Relaxed structures from a DFT study of these cases:
- the reaction O-H* + Ru(tmm)(CO)3 → O-Ru(CO)3(tmm·H)* (Ru(tmm)(CO)3 = tricarbonyl(trimethylenemethane)ruthenium) at a full inhibitor layer of (dimethylamino)trimethylsilane (bound by SiMe3(NMe2) + H* → SiC3H9* + C2H7N; 3.4 per nm²), less one molecule per cell, on amorphous TiO2 with 4.1 OH per nm²
- tricarbonyl(trimethylenemethane)ruthenium adsorbed on a full inhibitor layer of (dimethylamino)trimethylsilane (bound by SiMe3(NMe2) + H* → SiC3H9* + C2H7N; 3.4 per nm²), less one molecule per cell, on amorphous TiO2 with 4.1 OH per nm²
- the reaction Ru(tmm)(CO)3 → Ru(tmm)(CO)2* + CO (Ru(tmm)(CO)3 = tricarbonyl(trimethylenemethane)ruthenium) at a full inhibitor layer of (dimethylamino)trimethylsilane (bound by SiMe3(NMe2) + H* → SiC3H9* + C2H7N; 3.4 per nm²), less one molecule per cell, on amorphous TiO2 with 4.1 OH per nm²
- the reaction Ru(tmm)(CO)3 → Ru(tmm)(CO)2* + CO (Ru(tmm)(CO)3 = tricarbonyl(trimethylenemethane)ruthenium) at a full inhibitor layer of (dimethylamino)trimethylsilane (bound by SiMe3(NMe2) + H* → SiC3H9* + C2H7N; 3.4 per nm²) on amorphous TiO2 with 4.1 OH per nm²
- tricarbonyl(trimethylenemethane)ruthenium adsorbed on a full inhibitor layer of (dimethylamino)trimethylsilane (bound by SiMe3(NMe2) + H* → SiC3H9* + C2H7N; 3.4 per nm²) on amorphous TiO2 with 4.1 OH per nm²

They can include metastable forms and reference structures, such as a clean host or a free molecule. Learned potentials proposed many of the starting structures, and made any amorphous part.

A slab (C22H52O78RuSi5Ti36), relaxed in r2SCAN+rVV10 with the first 47 atoms held:
194
Lattice="13 0 0 -6.5 11.2583 0 0 0 32.5" pbc="T T F"
O 7.145 3.862 6
O -3.152 5.491 6.403
O 4.19 3.112 6.476
O 3.922 0.177 6.751
Ti 8.773 4.061 6.781
O -2.293 8.465 6.923
O 9.6 2.466 7.042
Ti 5.65 3.967 7.07
Ti -2.344 6.75 7.476
Ti 3.905 1.723 7.724
O 5.365 5.664 7.66
Ti -2.189 10.043 7.885
O -0.652 6.258 7.987
Ti 9.406 1.253 8.396
O 8.118 4.448 8.43
O 4.618 8.38 8.356
O 4.009 11.092 8.418
O 5.609 2.754 8.466
O 7.615 0.843 8.588
O 2.293 1.978 8.579
O -0.467 9.516 8.633
O -3.709 9.711 8.83
Ti 5.281 6.845 9.042
O 4.681 0.531 9.054
O -3.212 6.684 9.059
O 7.301 7.459 9.077
O 1.489 4.777 9.332
O 6.505 10.214 9.358
Ti 4.756 9.804 9.48
Ti 6.247 1.338 9.596
Ti 8.244 5.801 9.605
Ti 0.101 5.889 9.558
Ti -5.105 9.102 9.731
O 9.809 2.031 9.945
O 3.756 6.204 9.909
Ti 1.299 1.832 10.098
Ti 0.307 9.35 10.187
O 2.165 9.78 10.227
O -0.526 1.768 10.281
O 6.402 5.481 10.282
O 0.693 7.411 10.531
Ti 2.87 4.807 10.566
O -1.097 5.112 10.661
O 4.293 3.589 10.766
O 5.373 8.192 10.752
O -0.17 11.157 10.923
O 1.778 0.325 10.963
O 6.797 2.581 11.059
Ti 10.979 1.411 11.202
O 8.907 5.055 11.158
O 1.811 3.083 11.331
O -1.349 8.964 11.297
O 4.428 10.673 11.324
Ti 5.82 4.232 11.437
O -4.322 8.732 11.396
Ti -2.45 4.935 11.838
Ti 2.648 10.153 11.961
O 8.838 0.731 12.089
O 10.737 3.056 12.103
O 1.921 5.516 12.104
Ti 1.493 7.299 12.324
Ti 5.051 7.463 12.319
Ti -2.787 8.563 12.332
O 4.651 5.567 12.439
O 3.108 8.078 12.354
O 0.938 9.362 12.458
O -2.371 6.743 12.554
Ti 2.124 0.017 12.7
Ti 7.536 1.874 12.681
Ti -0.709 10.471 12.667
O -2.686 10.618 12.72
O 6.804 6.946 12.907
O 11.85 1.173 13.09
Ti 1.807 3.348 13.181
O 6.298 3.851 13.306
O -5.709 10.219 13.366
O 6.372 0.734 13.486
O 2.035 1.587 13.559
O 5.344 8.809 13.561
O -2.286 4.689 13.799
Ti 5.336 10.718 13.808
O 8.509 2.73 13.939
Ti -1.51 2.954 13.894
O 0.204 3.644 13.932
Ti 7.279 8.295 13.948
O 0.646 7.042 14.038
O -3.818 8.1 14.023
O -1.205 9.197 14.024
O 3.416 10.467 14.022
O 3.263 3.922 14.127
Ti 4.81 4.802 14.177
H 0.325 6.137 14.177
Ti -2.948 6.388 14.414
O 8.494 5.51 15.027
Ti 7.703 3.919 15.098
O 4.55 6.346 15.086
H 4.136 1.611 15.214
H -3.803 11.124 15.217
O -1.596 6.811 15.444
Ti -0.444 8.368 15.401
O 10.923 2.383 15.493
O 5.828 10.967 15.483
O 1.221 9.272 15.611
O 6.803 7.991 15.681
H -4.204 9.464 15.693
Ti 2.822 10.057 15.738
O 5.858 4.078 15.775
H 1.161 2.14 15.869
H 5.653 1.087 15.954
C -4.269 10.505 15.983
C 4.687 1.56 16.155
Ti 5.188 7.501 16.347
H 2.659 4.148 16.401
O 3.975 8.842 16.396
O 8.41 3.166 16.607
Si -5.908 11.143 16.571
O 9.408 0.319 16.837
H 4.14 0.905 16.829
C 0.843 1.697 16.814
Si 4.936 3.226 16.919
H -3.624 10.601 16.856
Ti 9.865 2.146 16.957
H -4.082 7.784 16.977
O -1.173 8.906 16.983
H -0.054 2.207 17.148
H 0.179 4.406 17.057
C 3.35 4.151 17.241
H 1.64 1.866 17.541
H 3.55 5.184 17.527
H -0.95 5.686 17.483
H -3.182 6.448 17.7
H 0.057 10.687 17.716
C -0.235 4.972 17.895
C -3.522 7.474 17.86
H 1.697 8.799 17.919
O 5.383 6.835 18.015
H 2.844 3.679 18.088
H 7.027 9.213 18.09
C 6.588 10.213 18.096
O 10.931 2.848 18.236
H 5.502 10.109 18.153
H 6.725 2.373 18.312
H 0.591 5.53 18.348
Si -2.119 8.617 18.32
C 5.886 3.042 18.484
H -2.507 11.115 18.55
H -4.231 7.452 18.692
C 0.31 10.96 18.733
H 6.283 3.98 18.861
C 1.939 9.166 18.908
Ru 8.97 0.129 19.018
H -6.088 10.719 19.007
Si -1.042 3.809 19.12
H -3.904 10.184 19.092
C -2.814 10.206 19.065
H 6.166 0.419 19.22
H 5.252 2.604 19.26
H 7.659 5.486 19.306
H 0.586 1.921 19.483
H -0.538 7.01 19.459
H 2.567 8.527 19.514
C 1.012 10.029 19.552
C 8.677 1.858 19.666
Si 5.466 6.658 19.67
C -1.199 7.826 19.738
C 10.67 0.168 19.842
H 4.087 4.575 19.923
H 3.074 6.02 19.905
C 0.265 2.813 20.018
H -2.856 5.266 20.045
H -2.461 10.293 20.096
H 1.145 3.445 20.177
C 4.029 5.612 20.249
C 7.11 5.898 20.154
H 4.466 8.874 20.234
O 8.431 2.792 20.293
H -0.625 8.554 20.308
C -2.041 4.658 20.439
H -1.962 7.422 20.408
H 6.212 8.914 20.425
O 11.542 0.271 20.587
H 7.746 6.654 20.621
C 5.328 8.289 20.552
C 1.501 10.601 20.781
H 6.98 5.091 20.877
H -0.096 2.495 20.996
H -1.396 5.294 21.047
H 10.524 3.903 21.096
H 7.379 0.061 21.303
H 4.015 5.616 21.343
H 2.147 9.999 21.411
H 5.218 8.089 21.622
O -1.39 9.541 25.203
C -1.192 8.549 25.697

A slab (C21H52O77RuSi5Ti36), relaxed in r2SCAN+rVV10 with the first 47 atoms held:
192
Lattice="13 0 0 -6.5 11.2583 0 0 0 32.5" pbc="T T F"
O 7.145 3.862 6
O -3.152 5.491 6.403
O 4.19 3.112 6.476
O 3.922 0.177 6.751
Ti 8.773 4.061 6.781
O -2.293 8.465 6.923
O 9.6 2.466 7.042
Ti 5.65 3.967 7.07
Ti -2.344 6.75 7.476
Ti 3.905 1.723 7.724
O 5.365 5.664 7.66
Ti -2.189 10.043 7.885
O -0.652 6.258 7.987
Ti 9.406 1.253 8.396
O 8.118 4.448 8.43
O 4.618 8.38 8.356
O 4.009 11.092 8.418
O 5.609 2.754 8.466
O 7.615 0.843 8.588
O 2.293 1.978 8.579
O -0.467 9.516 8.633
O -3.709 9.711 8.83
Ti 5.281 6.845 9.042
O 4.681 0.531 9.054
O -3.212 6.684 9.059
O 7.301 7.459 9.077
O 1.489 4.777 9.332
O 6.505 10.214 9.358
Ti 4.756 9.804 9.48
Ti 6.247 1.338 9.596
Ti 8.244 5.801 9.605
Ti 0.101 5.889 9.558
Ti -5.105 9.102 9.731
O 9.809 2.031 9.945
O 3.756 6.204 9.909
Ti 1.299 1.832 10.098
Ti 0.307 9.35 10.187
O 2.165 9.78 10.227
O -0.526 1.768 10.281
O 6.402 5.481 10.282
O 0.693 7.411 10.531
Ti 2.87 4.807 10.566
O -1.097 5.112 10.661
O 4.293 3.589 10.766
O 5.373 8.192 10.752
O -0.17 11.157 10.923
O 1.778 0.325 10.963
O 6.799 2.58 11.057
Ti 10.98 1.411 11.202
O 8.908 5.055 11.158
O 1.811 3.082 11.332
O -1.348 8.964 11.299
O 4.428 10.674 11.324
Ti 5.821 4.23 11.435
O -4.324 8.734 11.398
Ti -2.449 4.935 11.838
Ti 2.646 10.158 11.961
O 8.834 0.733 12.091
O 10.737 3.055 12.104
O 1.924 5.519 12.101
Ti 1.496 7.302 12.324
Ti 5.052 7.464 12.319
Ti -2.789 8.562 12.332
O 4.655 5.566 12.44
O 3.11 8.079 12.354
O 0.939 9.363 12.458
O -2.369 6.743 12.554
Ti 2.124 0.011 12.699
Ti 7.532 1.879 12.686
Ti -0.709 10.47 12.668
O -2.686 10.613 12.721
O 6.806 6.946 12.906
O 11.85 1.172 13.091
Ti 1.809 3.34 13.184
O 6.301 3.844 13.302
O -5.709 10.217 13.368
O 6.368 0.736 13.485
O 2.038 1.58 13.56
O 5.346 8.808 13.563
O -2.283 4.689 13.799
Ti 5.336 10.718 13.81
O 8.51 2.727 13.948
Ti -1.508 2.953 13.895
O 0.207 3.641 13.932
Ti 7.281 8.293 13.95
O 0.65 7.044 14.039
O -3.816 8.101 14.023
O -1.199 9.202 14.03
O 3.418 10.467 14.027
O 3.266 3.919 14.125
Ti 4.814 4.798 14.174
H 0.332 6.137 14.178
Ti -2.944 6.387 14.416
O 8.497 5.51 15.028
Ti 7.709 3.917 15.107
O 4.553 6.341 15.087
H 4.126 1.613 15.216
H -3.799 11.105 15.219
O -1.592 6.81 15.444
Ti -0.439 8.368 15.403
O 10.928 2.386 15.497
O 5.831 10.968 15.484
O 1.226 9.271 15.614
O 6.807 7.986 15.682
H -4.213 9.452 15.707
Ti 2.827 10.055 15.743
O 5.863 4.071 15.774
H 1.181 2.136 15.864
H 5.636 1.074 15.961
C -4.27 10.495 15.989
C 4.676 1.56 16.158
Ti 5.192 7.497 16.347
H 2.659 4.151 16.403
O 3.981 8.839 16.399
O 8.42 3.171 16.616
Si -5.906 11.144 16.572
O 9.413 0.319 16.839
H 4.118 0.915 16.834
C 0.854 1.698 16.809
Si 4.936 3.226 16.918
H -3.624 10.592 16.862
Ti 9.873 2.144 16.962
H -4.074 7.768 16.985
O -1.167 8.898 16.988
H -0.042 2.216 17.134
H 0.194 4.4 17.067
C 3.352 4.155 17.241
H 1.647 1.866 17.541
H 3.554 5.188 17.525
H -0.938 5.676 17.496
H -3.17 6.435 17.709
H 0.058 10.688 17.71
C -0.223 4.961 17.907
C -3.512 7.461 17.868
H 1.699 8.799 17.916
O 5.389 6.829 18.015
H 2.848 3.684 18.09
H 7.012 9.218 18.095
C 6.583 10.224 18.1
O 10.944 2.835 18.242
H 5.497 10.13 18.157
H 6.722 2.367 18.312
Si -2.11 8.606 18.326
H 0.601 5.518 18.364
C 5.887 3.04 18.483
H -2.5 11.102 18.553
H -4.219 7.438 18.701
C 0.307 10.961 18.727
H 6.289 3.977 18.857
C 1.939 9.169 18.906
Ru 8.967 0.129 19.021
H -6.086 10.727 19.01
Si -1.028 3.794 19.127
H -3.899 10.172 19.091
C -2.809 10.194 19.069
H 6.161 0.419 19.213
H 5.251 2.606 19.261
H 7.66 5.482 19.314
H 0.586 1.895 19.483
H -0.53 6.999 19.465
H 2.563 8.529 19.515
C 1.007 10.03 19.547
C 8.676 1.86 19.668
Si 5.467 6.655 19.671
C -1.188 7.818 19.744
C 10.664 0.168 19.851
H 4.084 4.576 19.925
H 3.073 6.022 19.905
C 0.281 2.793 20.017
H -2.842 5.247 20.056
H -2.46 10.283 20.101
H 1.169 3.417 20.16
C 4.027 5.614 20.249
C 7.107 5.893 20.161
H 4.484 8.886 20.192
O 8.43 2.794 20.295
H -0.61 8.546 20.309
C -2.025 4.64 20.449
H -1.949 7.418 20.419
H 6.224 8.904 20.436
C 5.328 8.293 20.542
O 11.531 0.274 20.601
H 7.743 6.646 20.633
C 1.491 10.598 20.78
H 6.973 5.083 20.881
H -0.071 2.484 21.002
H 10.542 3.885 21.107
H -1.38 5.278 21.056
H 7.368 0.057 21.301
H 4.013 5.621 21.343
H 2.135 9.995 21.411
H 5.183 8.103 21.61

A slab (C22H52O78RuSi5Ti36), relaxed in r2SCAN+rVV10 with the first 47 atoms held:
194
Lattice="13 0 0 -6.5 11.2583 0 0 0 32.5" pbc="T T F"
O 7.145 3.862 6
O -3.152 5.491 6.403
O 4.19 3.112 6.476
O 3.922 0.177 6.751
Ti 8.773 4.061 6.781
O -2.293 8.465 6.923
O 9.6 2.466 7.042
Ti 5.65 3.967 7.07
Ti -2.344 6.75 7.476
Ti 3.905 1.723 7.724
O 5.365 5.664 7.66
Ti -2.189 10.043 7.885
O -0.652 6.258 7.987
Ti 9.406 1.253 8.396
O 8.118 4.448 8.43
O 4.618 8.38 8.356
O 4.009 11.092 8.418
O 5.609 2.754 8.466
O 7.615 0.843 8.588
O 2.293 1.978 8.579
O -0.467 9.516 8.633
O -3.709 9.711 8.83
Ti 5.281 6.845 9.042
O 4.681 0.531 9.054
O -3.212 6.684 9.059
O 7.301 7.459 9.077
O 1.489 4.777 9.332
O 6.505 10.214 9.358
Ti 4.756 9.804 9.48
Ti 6.247 1.338 9.596
Ti 8.244 5.801 9.605
Ti 0.101 5.889 9.558
Ti -5.105 9.102 9.731
O 9.809 2.031 9.945
O 3.756 6.204 9.909
Ti 1.299 1.832 10.098
Ti 0.307 9.35 10.187
O 2.165 9.78 10.227
O -0.526 1.768 10.281
O 6.402 5.481 10.282
O 0.693 7.411 10.531
Ti 2.87 4.807 10.566
O -1.097 5.112 10.661
O 4.293 3.589 10.766
O 5.373 8.192 10.752
O -0.17 11.157 10.923
O 1.778 0.325 10.963
O 6.793 2.586 11.054
Ti 10.978 1.408 11.205
O 8.913 5.047 11.153
O 1.805 3.086 11.33
O -1.365 8.97 11.273
O 4.44 10.672 11.3
Ti 5.81 4.246 11.443
O -4.328 8.791 11.414
Ti -2.447 4.942 11.844
Ti 2.679 10.116 11.957
O 8.875 0.712 12.063
O 10.774 3.067 12.103
O 1.913 5.507 12.103
Ti 1.482 7.29 12.319
Ti 5.063 7.46 12.326
Ti -2.777 8.599 12.339
O 3.111 8.066 12.354
O 0.938 9.367 12.446
O 4.646 5.559 12.453
Ti 7.578 1.843 12.622
O -2.418 6.764 12.553
Ti 2.113 0.004 12.698
Ti -0.698 10.493 12.658
O -2.678 10.668 12.711
O 6.808 6.944 12.93
O 11.8 1.159 13.133
Ti 1.767 3.348 13.183
O 6.299 3.883 13.317
O -5.711 10.228 13.449
O 6.416 0.732 13.484
O 1.995 1.587 13.529
O 5.354 8.805 13.578
O 8.565 2.792 13.798
O -2.281 4.716 13.812
Ti -1.558 2.96 13.923
O -1.249 9.182 13.948
Ti 5.361 10.72 13.864
O 0.164 3.611 13.958
O 0.567 7.018 13.974
Ti 7.259 8.278 14.012
O 3.428 10.408 13.954
O 3.218 3.903 14.149
H 0.246 6.113 14.115
O -3.835 8.147 14.058
Ti 4.758 4.783 14.212
Ti -2.974 6.429 14.41
Ti 7.662 3.951 14.93
O 8.478 5.537 14.999
O 4.461 6.347 15.064
H 2.438 0.415 15.362
Ti -0.513 8.405 15.374
O -1.639 6.871 15.467
O 1.208 9.148 15.528
H 4.813 1.131 15.588
O 10.901 2.404 15.562
H -4.128 9.916 15.629
Ti 2.769 9.978 15.63
O 5.779 10.986 15.564
O 5.849 4.052 15.739
O 6.754 7.947 15.732
C -4.329 10.89 16.073
H 6.454 1.038 16.223
H 0.555 2.419 16.445
O 8.292 3.094 16.424
Ti 5.101 7.467 16.353
O 3.947 8.855 16.436
C 5.428 1.318 16.471
H 2.879 3.143 16.452
O 9.153 0.298 16.551
Si -6.037 11.212 16.736
Ti 9.657 2.011 16.826
H -2.426 4.785 16.808
O -1.222 9.113 16.886
H -3.631 10.997 16.903
Si 5.286 3.085 17.025
H -0.776 4.201 17.019
H -4.158 8.313 17.144
H 5.091 0.638 17.257
C 0.417 1.723 17.274
C 3.493 3.521 17.269
H 3.332 4.599 17.346
C -1.602 4.704 17.521
H -3.377 6.807 17.606
H -1.291 5.726 17.736
H -0.528 1.953 17.765
C -3.577 7.828 17.931
H 1.214 1.895 18.001
O 5.119 6.669 17.979
H 6.694 9.1 18.056
H 3.136 3.062 18.195
C 6.546 10.169 18.212
H 7.504 0.3 18.272
Si -2.028 8.798 18.303
H 7.249 2.974 18.539
H 2.467 8.051 18.504
H 3.22 10.349 18.49
H 5.512 10.348 18.513
O 10.156 2.412 18.598
C 6.266 3.435 18.558
H 6.388 4.511 18.694
H 2.091 6.337 18.73
H -4.216 7.774 18.817
H -3.275 10.971 18.768
H -0.394 7.029 19.047
H -5.813 10.464 19.049
Si -2.141 3.873 19.095
C 2.597 7.202 19.174
C -2.523 10.342 19.242
C 7.477 0.325 19.354
H 5.733 3.047 19.428
H 8.66 4.989 19.459
Si 4.376 6.733 19.48
C -0.848 7.929 19.461
H -1.657 10.961 19.477
C 3.084 10.389 19.562
H -0.035 8.617 19.707
H 6.56 0.678 19.808
H -0.074 2.736 19.929
H 3.819 4.314 19.86
C 9.637 4.986 19.946
H -2.964 6.001 19.892
H -0.007 4.49 20.079
H 2.084 7.433 20.11
C 1.788 10.673 20.092
C -0.659 3.617 20.196
H 5.601 8.834 20.191
H 3.742 9.769 20.153
H -2.944 10.003 20.195
Ru 9.294 1.186 20.365
C 4.284 5.124 20.42
H -1.343 7.659 20.398
C 5.392 7.842 20.584
C 2.509 1.83 20.745
H 5.242 4.782 20.81
H 6.353 7.348 20.759
H 9.499 4.744 20.998
H -0.927 3.543 21.249
C 8.331 2.537 21.258
H 3.638 5.336 21.279
C 10.846 1.153 21.43
C 1.8 10.912 21.512
H 4.907 7.952 21.558
O 2.563 1.53 21.828
O 7.617 3.18 21.896
H 0.884 11.237 21.992
O 11.729 0.97 22.148
H 2.463 10.32 22.132

A slab (C19H44O78RuSi4Ti36), relaxed in r2SCAN+rVV10 with the first 47 atoms held:
182
Lattice="13 0 0 -6.5 11.2583 0 0 0 32.5" pbc="T T F"
O 7.145 3.862 6
O -3.152 5.491 6.403
O 4.19 3.112 6.476
O 3.922 0.177 6.751
Ti 8.773 4.061 6.781
O -2.293 8.465 6.923
O 9.6 2.466 7.042
Ti 5.65 3.967 7.07
Ti -2.344 6.75 7.476
Ti 3.905 1.723 7.724
O 5.365 5.664 7.66
Ti -2.189 10.043 7.885
O -0.652 6.258 7.987
Ti 9.406 1.253 8.396
O 8.118 4.448 8.43
O 4.618 8.38 8.356
O 4.009 11.092 8.418
O 5.609 2.754 8.466
O 7.615 0.843 8.588
O 2.293 1.978 8.579
O -0.467 9.516 8.633
O -3.709 9.711 8.83
Ti 5.281 6.845 9.042
O 4.681 0.531 9.054
O -3.212 6.684 9.059
O 7.301 7.459 9.077
O 1.489 4.777 9.332
O 6.505 10.214 9.358
Ti 4.756 9.804 9.48
Ti 6.247 1.338 9.596
Ti 8.244 5.801 9.605
Ti 0.101 5.889 9.558
Ti -5.105 9.102 9.731
O 9.809 2.031 9.945
O 3.756 6.204 9.909
Ti 1.299 1.832 10.098
Ti 0.307 9.35 10.187
O 2.165 9.78 10.227
O -0.526 1.768 10.281
O 6.402 5.481 10.282
O 0.693 7.411 10.531
Ti 2.87 4.807 10.566
O -1.097 5.112 10.661
O 4.293 3.589 10.766
O 5.373 8.192 10.752
O -0.17 11.157 10.923
O 1.778 0.325 10.963
O 6.778 2.581 11.081
Ti 10.978 1.405 11.201
O 8.9 5.041 11.151
O -1.376 8.967 11.244
O 1.812 3.074 11.342
O 4.434 10.677 11.289
O -4.346 8.798 11.429
Ti 5.802 4.253 11.45
Ti -2.456 4.942 11.834
Ti 2.685 10.109 11.955
O 8.872 0.71 12.074
O 10.744 3.061 12.103
O 1.92 5.512 12.087
Ti 1.484 7.285 12.306
Ti 5.067 7.482 12.337
Ti -2.77 8.584 12.329
O 4.63 5.581 12.418
O 3.111 8.079 12.363
O 0.934 9.361 12.437
O -2.435 6.755 12.541
Ti 7.567 1.82 12.638
Ti -0.701 10.487 12.65
Ti 2.137 0.027 12.703
O -2.665 10.666 12.715
O 6.807 6.962 12.92
O 11.833 1.169 13.113
Ti 1.786 3.327 13.197
O 6.233 3.914 13.355
O 6.407 0.705 13.51
O -5.668 10.273 13.499
O 2.049 1.581 13.595
O 5.383 8.854 13.566
O 8.489 2.804 13.825
O -2.274 4.722 13.793
Ti -1.544 2.972 13.897
O 0.18 3.633 13.931
O 0.511 6.928 13.914
O -1.25 9.114 13.891
O 3.443 10.431 13.947
Ti 5.375 10.753 13.889
H 0.228 6.006 14.026
Ti 7.309 8.32 13.965
O -3.807 8.145 14.058
O 3.187 3.961 14.183
Ti 4.716 4.862 14.197
Ti -2.983 6.409 14.422
Ti 7.578 3.983 14.949
O 4.426 6.488 14.943
O 8.471 5.529 15.001
Ti -0.495 8.316 15.289
O 1.262 8.985 15.426
O 10.839 2.434 15.495
O -1.669 6.815 15.524
Ti 2.731 9.959 15.59
H -3.971 11.049 15.647
O 5.771 11.066 15.585
H 4.38 1.538 15.692
O 6.81 8.015 15.682
O 5.772 4.239 15.786
H 0.958 2.389 16.116
Ti 5.127 7.59 16.222
H 5.955 1.202 16.422
O 8.129 3.091 16.441
H -4.478 9.536 16.427
O 8.972 0.252 16.494
O 3.975 8.949 16.454
C -4.474 10.622 16.517
C 4.972 1.644 16.606
H 2.694 3.969 16.61
Ti 9.521 1.974 16.675
Si 0.353 0.109 16.834
O -1.085 9.164 16.772
C 0.56 1.941 17.028
Si 5.087 3.428 17.119
H -0.371 2.446 17.281
H 4.485 1.044 17.38
C 3.391 4.14 17.429
H -3.849 10.868 17.38
H 3.444 5.211 17.627
H 1.28 2.127 17.829
O 5.265 6.799 17.842
H -2.66 5.29 18.015
H 0.937 7.222 17.979
H -0.64 6.45 18.159
O 10.161 2.236 18.334
H 2.981 3.664 18.324
Si -0.858 8.907 18.387
H 6.084 9.554 18.358
C 6.115 10.645 18.386
C 0.001 7.246 18.547
H 5.104 11.029 18.544
H 7.044 3.102 18.613
H 8.718 5.008 18.64
H 4.781 7.062 18.638
H 1.152 10.363 18.565
C 6.101 3.643 18.663
H -3.205 8.189 18.716
H 6.306 4.699 18.849
C 9.776 5.011 18.91
H -0.318 11.246 18.965
H 3.902 9.136 19.071
C 0.191 10.285 19.078
C -2.513 8.851 19.241
H -6.27 10.934 19.244
H -0.249 3.853 19.274
H -2.972 9.841 19.293
H 2.536 7.946 19.37
H 5.523 3.258 19.509
Si 10.329 3.352 19.552
H 0.239 6.998 19.586
H -3.072 5.797 19.654
C 3.314 8.575 19.786
C -0.874 3.415 20.055
H 0.389 10.134 20.143
H -0.488 2.416 20.272
O 7.324 7.648 20.324
H -2.414 8.482 20.266
H 8.232 2.72 20.714
C 6.253 7.618 20.721
O 3.673 4.719 20.893
C 9.288 2.773 20.986
H -0.755 4.023 20.956
H 4.859 10.396 20.964
C 4.016 5.792 21.088
C 3.104 9.13 21.088
H 9.6 1.777 21.31
Ru 4.479 7.612 21.459
H 1.627 7.636 21.621
C 4.219 9.836 21.635
H 9.381 3.449 21.841
C 2.408 8.282 22.002
H 4.163 10.19 22.657
H 2.309 8.593 23.035
C 5.069 7.315 23.251
O 5.388 7.168 24.34
